Relaxed structures: amorphous Nb50La35Hf15 oxide

A learned potential made each cell by melting and quenching, and DFT then relaxed it at 0 K.

A cell of the glass, with its volume free (Hf5La12Nb16O68), relaxed in r2SCAN+rVV10:
101
Lattice="11.105 0 0 0 11.105 0 0 0 11.105" pbc="T T T"
O 4.829 1.682 0.066
Nb 8.809 9.169 0.242
O 9.141 7.192 0.306
La 0.693 3.913 0.461
O 2.599 8.287 0.485
La 4.615 3.872 0.622
O 4.735 10.164 0.872
La 8.024 5.453 1.315
O 2.542 0.352 1.463
O 7 1.371 1.648
O 2.667 3.242 1.85
O 0.828 5.89 1.929
O 8.775 9.32 2.086
O 4.046 5.979 2.152
Hf 2.467 7.205 2.154
O 9.132 3.548 2.334
O 0.347 2.163 2.543
O 6.382 4.126 2.486
O 6.625 6.887 2.58
Nb 4.419 10.367 2.662
Nb 2.26 1.656 2.782
O 0.548 8.343 2.883
La 10.568 10.659 2.895
Nb 7.521 2.426 2.971
O 3.354 8.865 3.15
O 4.163 1.089 3.427
O 9.237 6.428 3.473
O 5.955 9.952 3.462
Nb 11.081 6.695 3.564
O 8.961 1.299 3.654
Hf 5.469 5.688 3.667
O 1.5 0.122 3.924
Nb 10.258 3.014 3.986
O 2.007 6.567 4.072
La 7.743 8.423 4.051
O 6.416 2.147 4.473
O 4.594 3.968 4.524
O 0.059 4.618 4.452
O 2.417 2.378 4.701
O 9.692 9.696 4.757
O 8.667 3.528 4.912
O 4.329 6.832 5.07
O 10.912 1.803 5.325
Nb 4.565 2.114 5.266
O 6.759 6.372 5.33
O 11.058 7.335 5.432
La 2.424 8.476 5.393
La 2.496 4.738 5.472
Nb 1.507 0.895 5.886
O 3.393 0.31 5.973
O 6.624 8.976 6.176
La 9.083 5.456 6.262
O 0.911 10.266 6.31
O 5.691 1.112 6.491
La 8.039 1.629 6.469
Nb 5.48 7.348 6.54
Hf 10.406 8.973 6.511
O 8.752 7.822 6.728
O 3.804 2.98 6.785
O 2.216 6.581 6.902
O 4.179 8.823 6.871
O 9.65 3.494 7.506
O 9.243 10.388 7.485
O 1.405 1.605 7.628
O 7.024 3.586 7.588
O 5.197 5.804 7.63
Hf 4.689 10.76 7.557
O 1.709 4.188 7.665
Nb 7.669 9.093 7.884
O 10.778 6.01 8.028
O 6.693 10.701 8.211
O 6.288 7.905 8.446
O 0.42 8.657 8.361
O 3.82 1.142 8.635
Nb 1.628 5.997 8.585
Nb 2.822 2.91 8.651
O 8.238 5.566 8.725
O 8.499 1.557 8.832
Nb 6.17 4.656 8.859
La 10.757 0.408 9.213
Nb 9.003 3.383 9.242
O 4.614 3.652 9.245
O 2.761 7.4 9.274
O 8.915 8.344 9.26
O 4.474 10.053 9.478
Nb 9.712 6.561 9.588
O 2.354 4.659 9.949
O 1.761 10.492 9.857
O 10.498 2.533 10.119
Nb 1.306 8.66 10.094
O 0.504 6.656 10.227
O 2.168 2.111 10.264
O 7.275 3.47 10.274
La 6.871 0.739 10.454
La 4.959 8.024 10.52
Hf 3.446 0.359 10.603
O 9.705 4.843 10.604
O 5.921 5.708 10.574
O 7.025 9.324 10.851
O 9.14 11.008 10.932
O 10.904 9.176 11.096

A cell of the glass, with its volume free (Hf5La11Nb17O69), relaxed in r2SCAN+rVV10:
102
Lattice="11.3544 0 0 0 11.3544 0 0 0 11.3544" pbc="T T T"
O 11.12 1.88 0.249
La 1.443 0.277 0.332
O 8.902 10.524 0.349
O 2.272 7.442 0.356
O 3.546 9.997 0.452
O 9.328 3.714 0.685
O 6.383 0.334 0.909
O 6.438 9.069 1.08
Hf 7.589 4.487 1.236
O 1.307 4.904 1.343
O 4.812 7.095 1.33
O 5.77 3.529 1.409
O 7.445 6.409 1.469
Nb 0.74 6.636 1.496
Nb 3.359 8.531 1.545
Nb 7.66 10.621 1.767
O 2.618 0.923 2.17
La 3.765 5.131 2.223
La 4.88 1.413 2.486
La 10.305 2.412 2.528
O 0.1 0.203 2.569
O 2.021 9.508 2.596
O 8.53 0.796 2.701
O 10.81 6.806 2.803
O 2.34 6.948 2.799
Hf 6.397 7.67 2.754
O 8.063 8.943 2.871
O 8.226 4.06 3.115
O 4.522 8.659 3.261
O 3.44 3.254 3.512
O 6.451 11.033 3.468
O 5.86 5.548 3.62
Nb 1.59 11.305 3.583
O 3.673 10.987 4.066
O 6.606 2.407 4.29
O 10.769 4.199 4.29
O 8.327 6.678 4.391
Nb 6.951 4.218 4.507
O 1.405 1.679 4.56
Hf 10.251 6.169 4.623
O 9.181 10.441 4.655
Hf 7.915 0.688 4.778
La 2.506 8.28 4.798
O 6.436 8.539 4.787
Nb 5.165 10.193 4.796
O 9.53 1.994 4.9
Nb 8.517 8.662 4.864
O 1.168 10.184 5.117
Nb 2.735 2.844 5.201
O 10.305 8.107 5.319
O 4.263 1.742 5.391
O 0.985 6.579 5.488
O 2.76 4.717 5.689
O 6.16 0.104 5.914
O 8.278 4.232 5.898
O 4.357 6.85 6.046
Nb 10.137 3.328 6.062
O 5.567 4.1 6.218
O 4.251 9.418 6.216
O 0.78 3.422 6.564
O 10.412 5.3 6.587
O 8.803 0.357 6.724
O 8.181 8.983 6.671
La 10.649 10.208 6.717
Nb 1.049 5.367 6.861
Nb 4.369 5.356 7.028
Nb 5.148 1.758 7.149
O 0.586 0.8 7.293
O 3.138 2.572 7.327
La 6.084 8.294 7.357
O 7.022 2.04 7.465
O 9.729 2.781 7.829
O 2.694 5.401 8.074
O 4.666 0.413 8.166
Nb 1.575 1.92 8.285
La 7.547 4.311 8.322
O 5.588 6.008 8.298
O 0.379 6.329 8.442
Nb 8.333 0.837 8.474
O 8.236 6.707 8.514
O 10.458 8.658 8.675
O 5.212 3.165 8.868
O 7.273 10.871 9.086
O 10.001 11.327 9.166
Nb 9.9 6.82 9.334
O 0.706 3.268 9.394
O 5.434 8.728 9.484
O 2.257 0.826 9.55
O 9.706 4.918 9.67
O 8.284 2.242 9.861
La 1.694 5.376 10.195
Hf 10.106 2.993 10.298
Nb 9.969 9.732 10.312
La 5.203 10.85 10.353
O 9.006 8.003 10.643
O 6.763 4.645 10.659
Nb 5.103 3.414 10.755
La 6.563 7.275 10.755
O 3.772 4.637 11.104
O 0.182 9.691 11.144
O 11.204 6.637 11.151
O 4.409 1.794 11.264

A cell of the glass, with its volume free (Hf5La12Nb16O68), relaxed in r2SCAN+rVV10:
101
Lattice="11.301 0 0 0 11.301 0 0 0 11.301" pbc="T T T"
O 4.902 6.806 0.286
Nb 3.952 10.635 0.293
O 9.638 6.652 0.419
O 10.371 9.727 0.646
O 7.032 3.528 0.719
O 2.881 5.353 0.695
Nb 2.896 7.507 0.834
Nb 0.723 10.532 0.758
O 5.48 0.152 0.906
O 9.092 1.704 0.852
O 2.567 0.472 0.996
Nb 1.454 2.342 0.96
La 7.944 10.839 1.008
La 7.252 5.852 1.111
O 1.157 7.038 1.156
O 0.345 3.954 1.4
O 0.201 1.038 1.519
Nb 10.619 5.662 1.624
O 3.752 9.172 1.678
La 5.223 2.524 1.755
O 2.816 2.87 2.117
O 5.157 4.825 2.161
O 9.169 4.747 2.26
O 1.009 9.79 2.572
O 9.386 8.2 2.739
O 7.286 1.274 2.788
O 3.362 6.933 2.829
O 9.651 11.086 2.811
La 2.108 4.885 2.999
O 7.011 9.888 2.998
La 9.686 2.167 3.183
O 6.688 6.905 3.166
O 0.051 6.157 3.304
Nb 10.494 9.554 3.345
Hf 5.039 5.958 3.803
Nb 6.334 0.126 4.031
O 4.858 1.476 3.954
Hf 7.791 8.289 4.104
La 2.88 8.982 4.102
O 0.476 3.492 4.441
O 5.945 4.305 4.713
O 4.913 10.1 4.677
O 3.519 4.691 4.841
O 9.257 9.617 4.898
O 11.096 0.91 5.024
O 8.835 3.727 4.988
O 0.4 9.207 5.006
O 8.803 6.841 5.154
O 4.487 7.34 5.283
O 7.407 0.045 5.429
Hf 4.423 2.904 5.379
La 10.689 5.476 5.49
O 2.605 2.052 5.862
Nb 0.716 2.215 5.91
O 6.87 8.478 5.952
O 6.343 2.24 6.083
Nb 7.347 3.845 6.082
Nb 10.495 9.846 6.449
Nb 5.061 9.26 6.504
O 3.152 9.388 6.508
O 6.738 5.54 6.848
O 11.049 3.605 6.947
Hf 8.013 7.086 7.025
O 9.668 0.163 7.149
La 4.207 5.815 7.173
O 1.588 6.255 7.228
O 4.439 3.468 7.293
O 9.631 8.499 7.361
O 5.518 10.708 7.52
O 9.462 5.764 7.599
O 8.152 3.164 7.7
La 7.428 0.78 7.759
O 0.842 1.469 7.815
O 0.48 10.156 7.794
O 4.863 8.031 8.068
Hf 9.87 4.06 8.578
La 3.079 2.179 8.737
O 7.432 7.849 8.799
La 2.497 9.386 8.831
Nb 10.737 0.461 8.887
O 2.899 4.756 9.101
Nb 1.321 6.183 9.055
O 0.452 7.808 9.325
O 9.894 2.095 9.428
O 5.528 5.848 9.467
O 0.094 4.936 9.626
O 9.307 10.691 9.615
O 3.487 0.066 9.832
Nb 5.829 7.769 9.963
La 9.538 8.308 9.976
O 7.146 1.353 10.101
O 2.853 7.09 10.054
O 8.714 4.397 10.218
O 0.647 11.224 10.23
O 4.699 9.214 10.391
O 1.657 2.57 10.509
Nb 4.08 5.062 10.6
O 4.477 3.28 10.75
Nb 8.205 2.663 10.853
O 7.204 8.188 11.244
O 2.057 9.312 11.284

A cell of the glass, with its volume free (Hf5La11Nb17O69), relaxed in r2SCAN+rVV10:
102
Lattice="11.3337 0 0 0 11.3337 0 0 0 11.3337" pbc="T T T"
Nb 3.042 6.003 0.085
O 1.047 6.673 0.101
O 10.705 10.109 0.169
O 2.858 2.511 0.274
O 0.146 1.398 0.481
O 4.619 5.059 0.544
O 1.965 9.308 0.54
O 5.983 2.709 0.694
Nb 7.834 3.343 0.661
O 7.842 5.133 0.782
Nb 5.957 0.722 1.012
O 8.074 8.181 1.014
La 2.24 0.34 1.16
O 4.069 7.565 1.276
O 10.875 4.425 1.623
O 9.505 0.684 1.689
O 10.791 7.598 1.704
La 6.304 6.442 1.813
O 2.236 5.392 1.873
O 4.397 1.119 2.001
Hf 10.695 2.403 2.085
Nb 0.432 5.924 2.141
O 6.913 0.292 2.442
O 8.479 2.863 2.359
La 3.606 3.426 2.465
O 4.511 9.96 2.508
Nb 9.133 8.311 2.645
O 1.294 2.355 2.707
O 5.961 4.345 3.128
Nb 3.854 8.364 3.081
O 8.373 9.848 3.263
O 8.339 6.912 3.449
O 1.992 8.079 3.422
O 1.649 10.906 3.38
Hf 8.68 0.476 3.62
O 5.064 7.171 3.825
O 10.75 9.023 3.829
O 10.487 1.509 3.937
O 0.333 5.657 3.982
La 4.987 0.22 4.356
O 3.292 1.762 4.402
Nb 7.089 3.464 4.393
Hf 1.375 1.336 4.485
O 7.175 1.562 4.532
O 2.87 4.744 4.464
Nb 1.025 9.396 4.519
O 8.681 4.255 4.755
O 3.833 9.447 5.033
O 9.015 11.131 5.486
Nb 1.327 4.712 5.566
O 0.837 2.905 5.778
O 6.05 3.753 5.846
O 8.982 8.36 5.79
O 0.829 11.075 5.762
La 4.657 5.618 5.952
La 9.157 6.118 5.987
O 6.459 9.774 6.138
O 1.135 8.533 6.221
O 0.014 5.667 6.647
O 4.314 0.258 6.729
Nb 4.659 9.402 6.831
Nb 8.382 9.754 6.756
O 6.924 6.212 6.934
La 10.173 1.145 7.031
O 2.506 5.209 6.972
O 4.499 7.643 7.148
O 10.271 10.14 7.601
O 9.222 3.203 7.673
Hf 0.929 9.961 7.67
O 7.998 0.219 7.859
O 3.026 9.827 8.007
O 1.376 0.55 8.217
Nb 3.468 0.612 8.402
O 8.053 8.689 8.428
O 3.061 2.435 8.512
O 5.065 5.19 8.516
O 8.867 5.836 8.607
La 1.247 6.265 8.611
Nb 6.752 5.849 8.744
O 5.516 9.924 8.656
O 5.302 1.279 9.219
Nb 9.327 4.112 9.21
O 11.177 4.43 9.337
O 0.862 8.688 9.36
Hf 6.794 11.304 9.354
O 10.292 1.095 9.522
O 7.26 4.141 9.69
O 3.232 7.136 9.944
La 1.162 2.545 9.956
La 4.653 3.383 10.01
O 3.15 0.012 10.242
O 2.462 4.718 10.181
O 6.684 7.174 10.179
Nb 8.328 8.338 10.286
O 9.977 7.647 10.364
La 4.056 9.18 10.395
O 8.413 10.256 10.441
O 9.448 3.093 11.004
Nb 9.669 0.385 11.098
O 7.684 1.18 11.052
Nb 0.425 8.543 11.211
O 5.819 10.571 11.234

A cell of the glass, with its volume free (Hf5La12Nb16O68), relaxed in r2SCAN+rVV10:
101
Lattice="11.2801 0 0 0 11.2801 0 0 0 11.2801" pbc="T T T"
O 3.377 2.546 0.032
O 7.535 10.802 0.117
O 11.17 3.062 0.443
O 2.764 6.672 0.394
O 5.243 0.788 0.454
O 8.834 1.833 0.515
La 6.53 5.04 0.536
La 1.658 4.489 0.824
Nb 10.021 7.054 0.859
O 2.247 0.018 1.131
Nb 7.126 1.517 1.054
O 8.198 6.806 1.071
O 5.663 9.292 1.135
Hf 3.846 8.24 1.217
O 1.679 8.829 1.497
Nb 3.304 1.496 1.609
O 4.36 4.547 1.708
O 11.159 5.84 1.767
O 6.875 3.068 2.077
O 10.217 8.284 2.201
La 7.853 9.227 2.155
O 2.047 2.631 2.289
O 10.898 11.063 2.553
O 7.817 0.536 2.705
O 4.766 7.029 2.661
Nb 1.324 10.293 2.735
O 4.613 1.381 3
O 3.645 9.351 3.014
O 2.149 5.088 3.302
Nb 4.031 5.378 3.301
O 2.177 0.4 3.728
O 9.809 2.305 3.688
La 0.618 6.935 3.726
Nb 9.517 0.523 3.921
O 6.556 8.503 3.924
O 8.94 9.803 4.223
La 7.137 2.816 4.323
O 8.307 4.813 4.302
O 0.995 9.258 4.296
La 0.914 2.9 4.399
Nb 4.804 8.642 4.377
O 5.178 4.562 4.503
O 3.248 7.119 4.688
O 9.81 7.168 4.678
Hf 3.852 0.895 4.836
O 10.974 0.365 5.234
O 3.052 2.685 5.193
O 11.126 4.932 5.205
O 4.8 10.335 5.255
O 8.318 0.956 5.486
Nb 9.332 5.462 5.624
O 5.495 1.736 5.746
Nb 8.882 8.633 5.721
Hf 0.885 10.201 6.182
O 5.002 7.828 6.262
O 8.176 6.866 6.417
O 2.53 0.224 6.489
O 10.407 9.162 6.607
O 7.382 9.298 6.621
La 4.498 3.765 6.714
Nb 3.213 7.206 6.655
O 2.022 8.576 6.731
O 0.76 2.544 6.776
O 2.585 5.442 6.807
O 8.841 3.884 6.883
La 6.398 0.039 7.164
La 9.901 1.441 7.215
O 6.442 5.026 7.3
O 10.494 6.181 7.577
O 0.386 11.159 7.887
Nb 1.916 1.226 8.116
La 0.735 4.466 8.053
La 6.647 7.355 8.095
O 6.24 2.597 8.258
O 8.416 0.099 8.424
O 3.377 2.502 8.366
Nb 7.556 3.975 8.416
O 4.049 7.051 8.493
O 8.842 8.361 8.731
Nb 10.472 7.405 9.01
O 0.818 8.218 9.037
O 5.199 0.315 9.248
O 0.52 2.2 9.229
O 9.187 2.915 9.257
O 2.48 0.268 9.535
O 6.609 9.378 9.51
O 7.631 5.386 9.617
O 2.166 5.027 9.78
Hf 4.851 2.214 9.937
O 4.831 4.487 9.908
Hf 8.716 10.111 9.876
Nb 3.781 6.035 10.077
O 10.369 0.073 10.438
O 10.606 6.116 10.378
Nb 10.302 2.031 10.543
La 1.176 9.953 10.532
O 3.773 9.398 10.736
Nb 5.467 10.266 10.725
O 6.607 2.772 10.824
O 10.092 8.668 10.857
O 5.18 6.88 11.122

A cell of the glass, with its volume free (Hf5La11Nb17O69), relaxed in r2SCAN+rVV10:
102
Lattice="11.3026 0 0 0 11.3026 0 0 0 11.3026" pbc="T T T"
O 10.511 1.628 0.124
O 3.287 5.475 0.054
Nb 10.635 9.034 0.205
Nb 6.49 2.308 0.343
O 0.126 5.303 0.408
Nb 10.718 3.51 0.734
Nb 5.381 5.779 0.671
O 1.003 8.363 0.661
O 4.51 1.73 0.807
O 7.202 5.997 0.784
O 9.484 7.818 0.983
O 9.075 4.169 1.121
O 6.725 9.087 1.213
O 1.954 0.8 1.323
Hf 1.927 4.791 1.341
O 10.581 10.257 1.633
O 3.5 8.272 1.686
Nb 5.079 9.504 2.023
O 7.054 2.506 2.099
Nb 3.508 1.594 2.447
O 0.272 3.541 2.365
La 1.563 9.993 2.405
O 2.888 3.367 2.513
O 4.901 5.78 2.476
O 3.875 10.909 2.563
La 8.607 9.579 2.86
La 8.121 5.554 2.983
O 1.952 5.969 2.96
O 6.45 10.852 3.028
Hf 3.606 7.126 3.468
O 8.819 0.751 3.641
Nb 7.013 1.201 3.647
O 5.19 8.436 3.55
O 4.93 1.929 3.653
O 2.022 0.83 3.98
O 7.701 7.662 4.093
O 2.39 8.658 4.182
O 11.085 9.198 4.278
O 9.788 5.029 4.517
La 0.665 4.542 4.562
O 6.977 4.525 4.593
La 4.921 3.856 5.185
O 3.969 6.14 5.201
O 8.062 10.002 5.216
O 7.009 1.461 5.45
Nb 1.029 8.729 5.508
O 2.596 2.945 5.617
O 0.955 6.697 5.701
Nb 1.934 1.231 5.766
Nb 7.139 8.495 5.753
La 9.127 0.635 6.174
O 0.12 1.806 6.211
O 5.322 9.169 6.173
La 8.366 5.103 6.418
O 8.865 7.515 6.391
O 1.067 10.499 6.425
O 3.421 0.262 6.589
O 6.309 6.684 6.578
O 2.963 8.261 6.667
O 0.022 4.59 6.953
Nb 4.478 6.865 7.024
O 6.275 3.441 7.082
O 0.143 8.329 7.327
O 9.07 2.9 7.36
Nb 3.931 9.872 7.368
Nb 0.484 6.385 7.604
O 7.479 9.097 7.702
O 9.814 10.211 7.741
O 4.127 5.238 7.787
Nb 11.074 2.98 8.073
Nb 9.228 8.37 8.067
O 10.033 6.366 8.333
O 1.57 2.894 8.355
Nb 7.222 2.859 8.504
O 4.613 8.086 8.531
Hf 0.455 10.146 8.504
O 8.028 0.929 8.561
O 5.147 10.678 8.643
O 2.469 9.76 8.728
O 10.877 1.007 8.854
O 1.747 6.291 8.884
O 7.697 4.551 9.037
O 5.596 2.222 9.508
La 3.41 3.757 9.553
O 8.304 7.744 9.628
O 10.766 8.627 9.568
O 10.499 3.671 9.697
O 2.918 1.284 9.819
Nb 9.244 0.81 10.01
La 6.524 9.08 10.071
Hf 4.615 0.403 10.271
La 2.939 7.99 10.498
O 0.629 10.629 10.497
O 8.12 2.384 10.606
La 9.131 5.831 10.555
O 8.996 10.448 10.667
Hf 1.24 1.207 10.882
O 5.163 7.253 10.881
O 6.487 0.46 11.221
O 1.542 3.209 11.264
O 5.555 4.002 11.258
O 4.387 9.973 11.252
